Relaxed structures from a DFT study of one added water molecule (whole or as two hydroxyls) in amorphous In-Ga-Zn oxide (In:Ga:Zn = 5:1:6)

They can include metastable forms and reference structures, such as a clean host or a free molecule. Learned potentials proposed many of the starting structures, and made any amorphous part.

A periodic cell (Ga6H2In30O91Zn36), relaxed in r2SCAN:
165
Lattice="12.7773 0 0 0 12.7773 0 0 0 12.7773" pbc="T T T"
O 12.497 4.03 0.015
O 1.076 6.61 0.056
Zn 5.175 8.465 0.144
Zn 1.232 11.79 0.116
In 1.819 4.674 0.169
O 7.646 12.725 0.323
Zn 5.372 2.377 0.463
Zn 4.338 11.806 0.51
In 8.433 5.21 0.599
Zn 9.012 11.383 0.615
In 0.972 8.607 0.718
O 9.117 9.49 0.879
O 7.74 7.228 0.966
O 4.469 3.991 1.061
O 10.335 5.979 1.246
O 2.615 12.439 1.392
O 10.211 1.497 1.515
O 6.934 2.182 1.543
H 8.357 7.809 1.452
Zn 11.685 12.762 1.485
In 11.276 3.284 1.565
O 12.702 10.82 1.599
In 2.068 1.79 1.772
In 11 9.538 1.849
Zn 6.835 0.338 2.092
O 5.452 8.631 2.066
O 5.424 11.831 2.148
O 0.012 1.614 2.176
O 1.984 4.093 2.175
O 10.175 11.66 2.188
O 7.406 4.955 2.444
In 6.222 6.723 2.547
O 1.913 8.932 2.514
Ga 3.749 4.574 2.623
O 12.271 7.685 2.693
Ga 11.137 6.248 2.909
O 4.232 6.312 2.867
Zn 3.673 8.293 2.928
O 3.76 1.674 2.969
Zn 7.283 3.103 3.141
O 11.88 4.565 3.053
Zn 5.918 10.206 3.149
Zn 1.127 10.737 3.099
Zn 9.652 1.252 3.377
In 3.687 12.311 3.388
O 8.031 0.198 3.711
Zn 0.84 4.248 3.821
O 10.201 9.418 3.798
Zn 9.051 11.175 3.771
O 9.157 3.198 3.878
O 4.07 10.277 3.937
Zn 0.004 1.121 4.092
O 1.512 12.444 4.104
Zn 8.459 5.219 4.244
O 9.894 6.525 4.219
O 7.231 6.958 4.341
Zn 8.713 8.269 4.305
O 7.455 10.023 4.265
O 3.841 4.083 4.391
In 0.869 7.847 4.395
Ga 4.462 2.312 4.608
O 1.201 2.531 4.614
O 5.025 0.406 4.844
O 3.041 7.735 4.795
O 0.558 9.976 4.84
O 10.982 1.078 4.881
O 6.321 2.718 4.872
O 1.281 5.754 5.001
In 7.051 0.717 5.483
In 3.407 5.784 5.619
In 11.297 9.761 5.571
In 9.985 3.093 5.829
In 3.688 9.433 5.81
O 9.531 11.145 5.81
O 12.059 7.854 5.907
Zn 10.67 6.505 6.065
In 1.167 11.69 6.088
Ga 1.935 2.303 6.24
O 11.266 4.659 6.218
O 8.357 4.671 6.257
O 3.747 2.145 6.377
Zn 6.581 3.876 6.44
O 5.465 5.577 6.364
In 6.824 7.097 6.412
O 8.576 8.313 6.373
In 7.591 10.254 6.405
O 3.112 11.269 6.496
Zn 0.268 5.226 6.587
Zn 4.379 12.67 6.585
In 10.375 0.029 6.743
O 8.524 1.52 6.72
O 5.519 8.77 6.779
O 6.442 11.948 6.865
O 12.04 11.294 6.956
O 1.245 0.806 7.163
O 1.054 3.539 7.276
O 2.6 8.365 7.385
O 10.797 2.035 7.571
O 3.177 5.271 7.67
O 10.206 6.616 8.011
Zn 8.822 5.201 8.12
Zn 4.505 2.292 8.294
Zn 4.978 5.174 8.312
In 12.612 2.258 8.374
O 6.004 3.496 8.36
O 0.642 6.138 8.384
O 4.401 0.334 8.508
O 7.465 6.675 8.55
O 8.041 10.026 8.463
Ga 1.363 7.854 8.642
In 8.963 8.174 8.587
In 4.357 8.296 8.554
Zn 12.651 10.466 8.696
Zn 5.767 11.702 8.697
O 9.789 12.655 8.834
In 9.066 1.802 8.964
O 1.665 11.016 9
In 2.294 0.253 9.1
In 1.862 4.465 9.086
Zn 11.702 6.51 9.22
O 12.505 8.496 9.254
O 2.841 2.44 9.356
O 8.826 3.813 9.447
O 4.67 10.171 9.383
O 4.927 6.605 9.619
O 0.331 0.857 9.829
O 0.053 3.654 9.93
O 2.616 8.135 10.043
O 11.312 10.769 10.029
In 9.048 11.027 9.982
Zn 6.957 3.579 10.344
Zn 6.709 6.747 10.428
O 6.898 11.691 10.371
O 9.495 8.861 10.545
In 2.827 10.252 10.635
In 11.442 12.691 10.711
O 7.691 1.67 10.78
Zn 10.357 3.99 10.839
O 10.861 5.851 10.808
O 10.657 1.977 10.872
Zn 5.92 10.088 10.897
O 2.686 4.856 11.015
Zn 3.393 6.681 11.027
Zn 11.512 9.099 10.966
Zn 3.508 2.87 11.125
O 2.754 12.431 11.124
H 3.568 0.114 11.431
O 5.321 3.337 11.392
O 6.666 8.435 11.436
In 0.203 2.287 11.542
Ga 6.645 0.307 11.553
O 7.183 5.274 11.64
O 9.672 12.174 11.704
O 1.376 10.047 12.082
Zn 8.443 8.56 12.157
O 4.439 10.18 12.219
O 4.996 0.645 12.262
Zn 5.292 5.064 12.389
O 12.576 0.335 12.481
In 9.111 1.543 12.478
O 2.113 2.507 12.51
In 11.806 6.244 12.569
O 4.413 6.742 12.623
O 9.587 3.627 12.732
O 11.732 8.431 12.747

A periodic cell (Ga6H2In30O91Zn36), relaxed in HSE06:
165
Lattice="12.7773 0 0 0 12.7773 0 0 0 12.7773" pbc="T T T"
O 12.485 4.014 -0.001
O 1.05 6.597 0.078
Zn 1.232 11.773 0.149
In 1.782 4.666 0.159
Zn 5.203 8.462 0.15
O 7.683 12.748 0.326
Zn 5.388 2.37 0.454
Zn 4.351 11.808 0.513
In 8.431 5.224 0.606
Zn 9.036 11.381 0.603
In 0.969 8.596 0.717
O 9.133 9.479 0.871
O 7.727 7.233 0.98
O 4.473 3.973 1.066
O 10.326 6.005 1.227
H 8.335 7.857 1.415
O 2.625 12.448 1.399
O 10.217 1.509 1.52
In 11.293 3.273 1.548
Zn 11.687 12.764 1.489
O 6.908 2.173 1.581
O 12.701 10.808 1.615
In 2.072 1.789 1.762
In 11.002 9.538 1.854
Zn 6.852 0.329 2.101
O 5.453 8.628 2.08
O 0.026 1.614 2.173
O 1.985 4.101 2.158
O 10.181 11.654 2.18
O 5.425 11.836 2.163
O 7.415 4.967 2.447
O 1.904 8.899 2.506
Ga 3.747 4.58 2.609
In 6.238 6.733 2.566
O 12.257 7.682 2.7
O 4.254 6.309 2.822
Ga 11.121 6.248 2.895
Zn 3.666 8.263 2.918
O 3.719 1.671 3
O 11.869 4.568 3.019
Zn 1.14 10.71 3.106
Zn 7.271 3.12 3.152
Zn 5.9 10.204 3.168
Zn 9.646 1.278 3.39
In 3.692 12.319 3.39
O 8.038 0.202 3.732
Zn 0.831 4.252 3.803
O 10.21 9.426 3.8
Zn 9.061 11.181 3.774
O 9.139 3.198 3.913
O 4.046 10.285 3.943
Zn 0.011 1.127 4.091
O 1.509 12.432 4.109
O 9.889 6.53 4.209
Zn 8.459 5.226 4.265
Zn 8.714 8.275 4.321
O 7.458 10.033 4.272
O 3.842 4.101 4.378
O 7.224 6.958 4.358
In 0.856 7.829 4.392
Ga 4.445 2.321 4.617
O 1.175 2.548 4.636
O 3.029 7.706 4.792
O 0.578 9.956 4.846
O 5.019 0.414 4.853
O 10.984 1.076 4.886
O 6.302 2.72 4.887
O 1.265 5.747 5.005
In 7.045 0.733 5.485
In 3.384 5.765 5.63
In 11.321 9.769 5.554
In 9.974 3.097 5.847
In 3.659 9.407 5.796
O 9.561 11.145 5.812
O 12.047 7.863 5.89
Zn 10.666 6.509 6.061
In 1.175 11.69 6.078
Ga 1.915 2.299 6.25
O 11.252 4.662 6.21
O 8.355 4.656 6.272
O 3.724 2.162 6.367
Zn 6.566 3.896 6.445
O 5.449 5.597 6.365
In 6.784 7.128 6.413
O 8.535 8.323 6.38
In 7.627 10.284 6.395
O 3.099 11.234 6.497
Zn 0.261 5.201 6.595
Zn 4.38 12.624 6.574
In 10.384 0.034 6.734
O 8.528 1.512 6.724
O 5.472 8.764 6.779
O 12.058 11.293 6.937
O 6.457 11.951 6.856
O 1.251 0.793 7.17
O 1.027 3.516 7.295
O 2.591 8.348 7.388
O 10.805 2.033 7.571
O 3.158 5.222 7.659
O 10.188 6.638 8.009
Zn 8.807 5.214 8.127
Zn 4.486 2.29 8.271
Zn 4.961 5.186 8.303
In 12.61 2.229 8.388
O 5.984 3.504 8.364
O 0.642 6.13 8.397
O 8.072 10.046 8.443
O 4.396 0.329 8.481
O 7.453 6.688 8.55
In 8.937 8.18 8.576
In 4.336 8.322 8.553
Ga 1.364 7.843 8.651
Zn 12.669 10.477 8.69
Zn 5.772 11.711 8.699
O 9.798 12.668 8.82
In 9.071 1.801 8.95
O 1.679 11.02 9.029
In 2.305 0.248 9.107
In 1.847 4.447 9.087
Zn 11.691 6.528 9.206
O 12.514 8.5 9.246
O 2.839 2.433 9.361
O 8.839 3.8 9.441
O 4.674 10.174 9.391
O 4.914 6.629 9.592
O 0.334 0.84 9.836
O 0.062 3.619 9.932
O 2.611 8.147 10.045
O 11.328 10.787 10.021
In 9.071 11.039 9.954
Zn 6.956 3.57 10.347
Zn 6.682 6.751 10.438
O 6.917 11.691 10.368
O 9.504 8.874 10.513
In 2.838 10.258 10.651
In 11.451 12.687 10.728
O 7.715 1.667 10.78
O 10.887 5.846 10.806
O 10.678 1.967 10.904
Zn 10.349 3.99 10.853
Zn 11.514 9.105 10.947
Zn 5.924 10.094 10.898
O 2.659 4.86 11.015
Zn 3.395 6.677 11.011
Zn 3.499 2.887 11.124
O 2.799 12.432 11.111
H 3.617 0.103 11.413
O 5.317 3.331 11.396
O 6.692 8.448 11.43
In 0.207 2.27 11.54
Ga 6.681 0.301 11.554
O 7.185 5.275 11.648
O 9.675 12.162 11.682
Zn 8.47 8.572 12.133
O 1.419 10.039 12.115
O 4.457 10.178 12.223
O 5.031 0.628 12.256
Zn 5.29 5.054 12.406
O 12.584 0.323 12.483
In 9.134 1.548 12.474
O 2.1 2.509 12.515
In 11.793 6.261 12.566
O 4.439 6.75 12.584
O 9.572 3.632 12.744
O 11.744 8.443 12.737

A periodic cell (Ga6H2In30O91Zn36), relaxed in r2SCAN:
165
Lattice="12.7773 0 0 0 12.7773 0 0 0 12.7773" pbc="T T T"
O 11.922 8.25 0.049
O 12.561 3.977 0.111
In 2.038 4.561 0.06
Zn 5.029 8.601 0.072
Zn 1.102 11.769 0.166
Zn 4.043 12.089 0.16
O 7.646 0.387 0.289
O 9.74 9.725 0.392
In 1.248 8.425 0.478
In 8.426 5.218 0.617
Zn 9.016 11.556 0.603
O 7.138 10.563 0.665
O 4.25 4.13 0.833
O 7.891 7.173 0.839
H 6.384 11.159 0.975
Zn 5.001 2.354 1.082
H 6.916 9.732 1.14
O 10.154 1.866 1.413
O 10.524 5.55 1.358
O 2.522 12.557 1.384
Zn 11.616 0.048 1.511
O 12.588 10.978 1.702
In 11.424 3.409 1.794
In 11.212 9.364 1.848
In 1.945 1.876 1.897
O 6.681 2.346 1.864
O 5.388 11.96 1.937
O 5.575 8.795 1.959
Zn 6.855 0.469 2.124
O 1.981 4.196 2.188
O 9.958 12.094 2.244
O 12.707 1.621 2.273
O 1.955 8.97 2.324
In 6.443 6.907 2.397
O 7.487 5.022 2.504
Ga 3.755 4.76 2.558
O 4.433 6.424 2.567
O 12.334 7.588 2.742
Zn 3.72 8.293 2.744
O 3.841 1.848 2.787
Ga 11.2 6.17 3.018
Zn 1.171 10.713 3.058
Zn 9.641 1.228 3.237
Zn 5.886 10.351 3.173
Zn 7.34 3.223 3.343
In 3.688 12.379 3.257
O 11.958 4.536 3.427
O 10.241 9.528 3.697
O 7.962 0.313 3.762
O 4.046 10.332 3.812
Zn 9.053 11.28 3.78
O 9.216 3.232 3.939
Zn 1.022 4.287 3.942
O 1.57 12.421 4.122
Zn 0.056 1.052 4.174
O 9.926 6.601 4.242
O 7.457 10.151 4.216
O 3.87 4.234 4.319
Zn 8.459 5.349 4.258
O 7.246 7.15 4.278
Zn 8.756 8.379 4.263
In 0.904 7.813 4.412
Ga 4.44 2.436 4.58
O 1.335 2.478 4.568
O 3.067 7.682 4.584
O 4.936 0.498 4.749
O 0.622 9.944 4.807
O 11.004 1.085 4.855
O 6.275 2.815 5.01
O 1.285 5.756 5.201
In 7.015 0.836 5.515
In 11.32 9.771 5.546
In 3.776 9.348 5.639
In 10.171 3.007 5.76
In 3.365 5.842 5.79
O 12.076 7.867 5.841
O 9.55 11.158 5.785
Zn 10.672 6.582 6.098
In 1.247 11.597 6.137
O 8.133 5.076 6.217
O 3.754 2.244 6.345
Ga 1.938 2.28 6.27
O 5.386 5.745 6.44
In 6.931 7.087 6.373
O 8.629 8.416 6.353
In 7.544 10.297 6.374
Zn 6.511 4.025 6.52
O 11.124 4.696 6.464
O 3.203 11.121 6.48
Zn 4.372 12.628 6.491
O 8.547 1.63 6.706
Zn 0.2 5.176 6.745
O 5.625 8.867 6.666
In 10.454 12.76 6.737
O 6.433 12.04 6.815
O 12.068 11.27 6.945
O 1.297 0.747 7.138
O 2.816 8.028 7.181
O 1.009 3.466 7.317
O 10.878 1.956 7.534
O 3.247 4.907 7.698
Zn 8.966 5.323 7.991
O 10.255 6.795 8.037
Zn 4.454 2.379 8.269
O 4.381 0.389 8.38
O 5.991 3.582 8.447
Zn 4.98 5.287 8.398
Ga 1.452 7.827 8.432
In 12.606 2.254 8.483
O 0.755 6.072 8.47
In 4.457 8.476 8.466
O 7.939 10.13 8.456
O 7.493 6.75 8.577
In 8.934 8.289 8.597
Zn 5.776 11.828 8.687
In 9.038 1.819 8.835
O 12.598 8.516 8.827
Zn 12.596 10.422 8.799
O 9.803 12.652 8.828
O 1.645 11.012 8.872
In 2.297 0.211 9.059
O 8.953 3.872 9.221
In 1.971 4.359 9.22
Zn 11.789 6.748 9.239
O 4.707 10.295 9.361
O 2.897 2.339 9.511
O 4.871 6.786 9.563
O 0.33 0.811 9.863
O 2.597 8.317 9.863
O 0.143 3.641 10.033
In 8.919 11.102 10.012
Zn 7.158 3.78 10.184
O 11.277 10.695 10.178
Zn 6.651 6.873 10.393
O 6.804 11.886 10.426
O 7.598 1.857 10.569
Zn 10.383 4.103 10.637
O 9.278 8.951 10.584
In 2.801 10.371 10.582
In 11.387 12.689 10.663
O 10.704 2.056 10.792
O 10.97 5.924 10.771
Zn 3.236 6.84 10.866
Zn 5.931 10.205 10.933
O 3.014 4.907 10.993
O 2.81 12.489 11.14
Zn 3.327 1.643 11.295
O 6.689 5.171 11.445
Ga 6.616 0.587 11.539
O 6.577 8.493 11.468
Zn 11.015 9.349 11.529
In 0.106 2.262 11.629
O 9.566 12.339 11.637
O 1.378 10.084 12.074
O 9.178 3.813 12.203
O 4.374 10.331 12.166
O 4.978 1.13 12.255
In 9.163 1.727 12.337
Zn 4.987 5.346 12.291
Zn 8.368 8.532 12.333
O 12.46 0.323 12.5
O 2.048 2.406 12.587
In 11.894 6.091 12.576
O 4.059 7.016 12.579
O 1.18 6.452 12.66

A periodic cell (Ga6H2In30O91Zn36), relaxed in HSE06:
165
Lattice="12.7773 0 0 0 12.7773 0 0 0 12.7773" pbc="T T T"
O 12.571 3.977 0.098
In 2.031 4.558 0.053
O 11.934 8.254 0.054
Zn 5.048 8.6 0.067
Zn 1.114 11.766 0.152
Zn 4.059 12.082 0.162
O 7.661 0.414 0.287
O 9.747 9.71 0.411
In 1.254 8.428 0.467
Zn 9.028 11.55 0.602
In 8.486 5.212 0.69
O 7.144 10.573 0.695
O 4.242 4.119 0.825
O 7.876 7.138 0.827
H 6.393 11.167 0.999
Zn 5.007 2.348 1.071
H 6.913 9.739 1.151
O 10.15 1.929 1.433
O 10.557 5.562 1.354
O 2.535 12.55 1.384
Zn 11.638 0.029 1.514
O 12.589 10.963 1.705
In 11.489 3.4 1.786
In 1.96 1.86 1.869
O 6.659 2.341 1.896
In 11.227 9.352 1.853
O 5.395 11.962 1.944
O 5.586 8.782 1.96
Zn 6.864 0.47 2.131
O 1.987 4.181 2.174
O 9.959 12.129 2.239
O 12.731 1.612 2.266
O 1.979 8.974 2.288
In 6.454 6.9 2.404
Ga 3.756 4.749 2.546
O 7.507 5.024 2.532
O 4.454 6.404 2.559
Zn 3.718 8.263 2.735
O 3.825 1.836 2.791
O 12.34 7.593 2.77
Ga 11.216 6.168 3.025
Zn 1.188 10.69 3.05
Zn 9.646 1.251 3.246
Zn 5.886 10.336 3.178
In 3.698 12.377 3.257
Zn 7.338 3.22 3.361
O 11.974 4.534 3.408
O 10.254 9.541 3.692
O 7.969 0.327 3.777
O 4.051 10.339 3.819
Zn 9.066 11.295 3.783
Zn 1.037 4.28 3.935
O 9.198 3.24 3.997
O 1.576 12.407 4.12
Zn 0.072 1.054 4.171
O 9.937 6.606 4.236
O 7.466 10.169 4.224
O 3.867 4.23 4.306
Zn 8.475 5.354 4.286
O 7.248 7.167 4.273
Zn 8.763 8.392 4.276
In 0.89 7.804 4.445
Ga 4.431 2.428 4.581
O 1.324 2.481 4.591
O 3.047 7.675 4.582
O 4.928 0.497 4.755
O 0.627 9.932 4.801
O 11.018 1.089 4.87
O 6.262 2.804 5.023
O 1.283 5.752 5.201
In 7.015 0.841 5.518
In 11.335 9.784 5.53
In 3.763 9.336 5.624
In 10.198 2.988 5.771
In 3.355 5.827 5.776
O 12.056 7.882 5.846
O 9.573 11.161 5.788
Zn 10.663 6.582 6.108
In 1.25 11.595 6.121
O 8.096 5.118 6.231
Ga 1.933 2.269 6.282
O 3.742 2.257 6.337
O 11.129 4.692 6.438
O 5.361 5.767 6.424
In 6.907 7.106 6.361
O 8.601 8.424 6.357
In 7.563 10.312 6.369
Zn 6.484 4.047 6.507
O 3.187 11.097 6.468
Zn 4.375 12.588 6.484
O 8.555 1.605 6.711
O 5.597 8.868 6.657
In 10.465 12.756 6.746
Zn 0.207 5.158 6.753
O 6.441 12.04 6.808
O 12.081 11.271 6.927
O 1.308 0.73 7.137
O 2.783 8.055 7.177
O 1.002 3.445 7.33
O 10.882 1.95 7.544
O 3.219 4.925 7.688
Zn 8.915 5.341 8.01
O 10.228 6.798 8.046
Zn 4.446 2.364 8.253
O 4.369 0.375 8.365
O 5.966 3.587 8.426
Zn 4.957 5.294 8.381
Ga 1.439 7.823 8.44
In 4.422 8.493 8.442
O 7.983 10.153 8.439
In 12.602 2.247 8.492
O 0.746 6.069 8.474
O 7.475 6.78 8.57
In 8.916 8.296 8.596
Zn 5.773 11.831 8.689
In 9.021 1.813 8.817
O 12.591 8.513 8.836
Zn 12.604 10.42 8.807
O 9.816 12.668 8.836
O 1.651 11.019 8.893
In 2.291 0.209 9.06
O 8.948 3.858 9.21
In 1.967 4.351 9.214
Zn 11.774 6.742 9.23
O 4.708 10.287 9.355
O 2.9 2.33 9.507
O 4.85 6.813 9.524
O 0.314 0.807 9.86
O 2.585 8.324 9.859
O 0.162 3.62 10.027
In 8.939 11.109 10.004
Zn 7.139 3.761 10.171
O 11.289 10.718 10.191
Zn 6.616 6.875 10.383
O 6.816 11.882 10.423
O 7.608 1.844 10.546
O 9.28 8.967 10.575
In 2.807 10.372 10.58
Zn 10.333 4.11 10.659
In 11.38 12.702 10.679
O 10.987 5.91 10.785
O 10.719 2.068 10.855
Zn 3.253 6.847 10.85
Zn 5.929 10.203 10.921
O 2.97 4.921 10.986
O 2.809 12.486 11.132
Zn 3.33 1.63 11.291
O 6.62 5.162 11.371
Ga 6.64 0.584 11.532
O 6.589 8.5 11.464
Zn 11.008 9.362 11.537
In 0.108 2.261 11.621
O 9.563 12.335 11.636
O 1.399 10.077 12.073
O 4.996 1.121 12.242
O 9.1 3.82 12.202
O 4.381 10.33 12.155
Zn 4.972 5.339 12.286
Zn 8.37 8.524 12.336
In 9.174 1.742 12.36
O 12.468 0.324 12.499
O 2.044 2.405 12.579
In 11.911 6.1 12.572
O 4.065 7.022 12.565
O 1.177 6.448 12.714

A periodic cell (Ga6In30O90Zn36), relaxed in r2SCAN:
162
Lattice="12.7773 0 0 0 12.7773 0 0 0 12.7773" pbc="T T T"
O 11.85 8.306 0.047
O 12.55 4.004 0.143
In 2.003 4.597 0.058
Zn 5.07 8.674 0.071
O 7.655 0.156 0.29
Zn 4.247 12.031 0.351
In 1.199 8.499 0.467
O 9.601 9.793 0.464
In 8.392 5.206 0.634
Zn 9.139 11.643 0.594
O 4.286 4.108 0.833
O 7.908 7.167 0.859
Zn 5.067 2.353 1.109
O 10.182 1.835 1.375
O 10.498 5.535 1.379
O 2.585 12.573 1.364
Zn 11.729 0.001 1.488
O 6.841 2.298 1.696
O 12.575 10.933 1.658
In 11.422 3.39 1.817
In 1.989 1.879 1.883
O 5.554 8.802 1.936
In 11.17 9.379 1.858
O 5.4 11.99 2.017
Zn 6.9 0.418 2.11
O 1.989 4.194 2.168
O 12.741 1.605 2.272
O 1.938 8.955 2.327
O 10.024 12.112 2.282
In 6.436 6.939 2.383
Ga 3.764 4.761 2.535
O 7.444 5.012 2.51
O 4.435 6.424 2.499
O 12.305 7.584 2.732
Zn 3.724 8.302 2.701
O 3.887 1.875 2.79
Ga 11.191 6.157 3.034
Zn 5.957 10.355 3.035
Zn 1.16 10.718 3.005
Zn 9.688 1.206 3.237
Zn 7.342 3.179 3.265
In 3.694 12.373 3.309
O 11.972 4.529 3.438
O 10.227 9.512 3.712
O 7.977 0.316 3.782
O 4.1 10.32 3.779
Zn 9.072 11.283 3.802
O 9.233 3.183 3.884
Zn 1.05 4.279 3.935
O 1.585 12.393 4.088
Zn 0.075 1.06 4.187
Zn 8.406 5.37 4.236
O 7.47 10.152 4.204
O 3.827 4.264 4.301
O 9.928 6.565 4.279
O 7.237 7.141 4.277
Zn 8.744 8.371 4.275
In 0.928 7.801 4.376
O 3.098 7.652 4.545
O 1.35 2.479 4.592
Ga 4.408 2.484 4.609
O 4.87 0.531 4.825
O 0.609 9.926 4.767
O 11.017 1.074 4.889
O 6.255 2.837 4.902
O 1.314 5.751 5.189
In 6.964 0.858 5.491
In 11.334 9.725 5.539
In 3.846 9.307 5.575
In 10.061 3.089 5.765
In 3.413 5.835 5.781
O 12.103 7.828 5.836
O 9.587 11.168 5.804
Zn 10.705 6.532 6.122
In 1.303 11.523 6.102
O 8.23 5.031 6.212
Ga 1.919 2.264 6.31
O 3.742 2.366 6.384
O 5.452 5.651 6.426
In 6.943 7.045 6.384
O 8.628 8.402 6.357
In 7.56 10.294 6.364
O 11.183 4.648 6.547
O 3.25 11.036 6.473
Zn 4.334 12.597 6.53
Zn 6.715 3.825 6.585
Zn 0.275 5.175 6.734
O 5.651 8.831 6.656
In 10.62 12.711 6.745
O 8.178 2.049 6.768
O 6.472 12.055 6.812
O 12.12 11.204 6.946
O 1.394 0.65 7.033
O 2.802 8.02 7.139
O 0.985 3.42 7.395
O 10.723 1.962 7.489
O 3.241 4.987 7.718
Zn 8.957 5.337 8.041
O 10.271 6.79 8.055
Zn 4.468 2.37 8.287
O 4.35 0.386 8.392
Zn 5.022 5.272 8.36
Ga 1.454 7.812 8.41
In 4.437 8.469 8.424
O 6.007 3.564 8.508
O 0.753 6.064 8.472
O 7.949 10.12 8.45
In 12.299 2.572 8.572
O 7.517 6.747 8.597
In 8.952 8.293 8.604
Zn 5.774 11.852 8.66
In 8.878 1.825 8.779
Zn 12.628 10.4 8.814
O 9.736 12.688 8.76
O 12.609 8.501 8.87
O 1.644 11.051 8.853
In 2.188 0.298 9.025
In 2.015 4.351 9.235
O 8.921 3.874 9.259
Zn 11.803 6.72 9.264
O 4.714 10.299 9.312
O 4.898 6.793 9.532
O 2.93 2.358 9.554
O 0.233 0.971 9.709
O 2.617 8.343 9.819
In 8.94 11.125 9.981
O 0.161 3.783 10.116
O 11.267 10.743 10.149
Zn 7.134 3.788 10.251
Zn 6.646 6.886 10.409
O 6.833 11.88 10.386
In 2.833 10.413 10.531
O 7.585 1.841 10.64
O 9.278 8.987 10.603
In 11.414 12.751 10.601
Zn 10.303 4.15 10.691
O 10.733 2.131 10.778
O 10.927 5.958 10.807
Zn 3.267 6.88 10.839
Zn 5.945 10.193 10.839
O 3.011 4.957 11.022
O 2.636 12.528 11.111
Zn 3.336 1.599 11.33
O 6.684 5.204 11.486
O 6.608 8.54 11.478
Zn 11.01 9.368 11.484
Ga 6.615 0.521 11.563
In 0.097 2.313 11.636
O 9.616 12.409 11.594
O 1.416 10.113 12.034
O 4.435 10.405 12.118
O 9.119 3.796 12.22
O 4.99 1.063 12.283
In 9.148 1.718 12.334
Zn 4.962 5.384 12.321
O 12.508 0.344 12.437
Zn 8.339 8.564 12.39
O 4.09 7.089 12.54
O 2.044 2.431 12.578
In 11.865 6.115 12.611
O 1.138 6.502 12.698
Zn 1.308 11.929 12.699
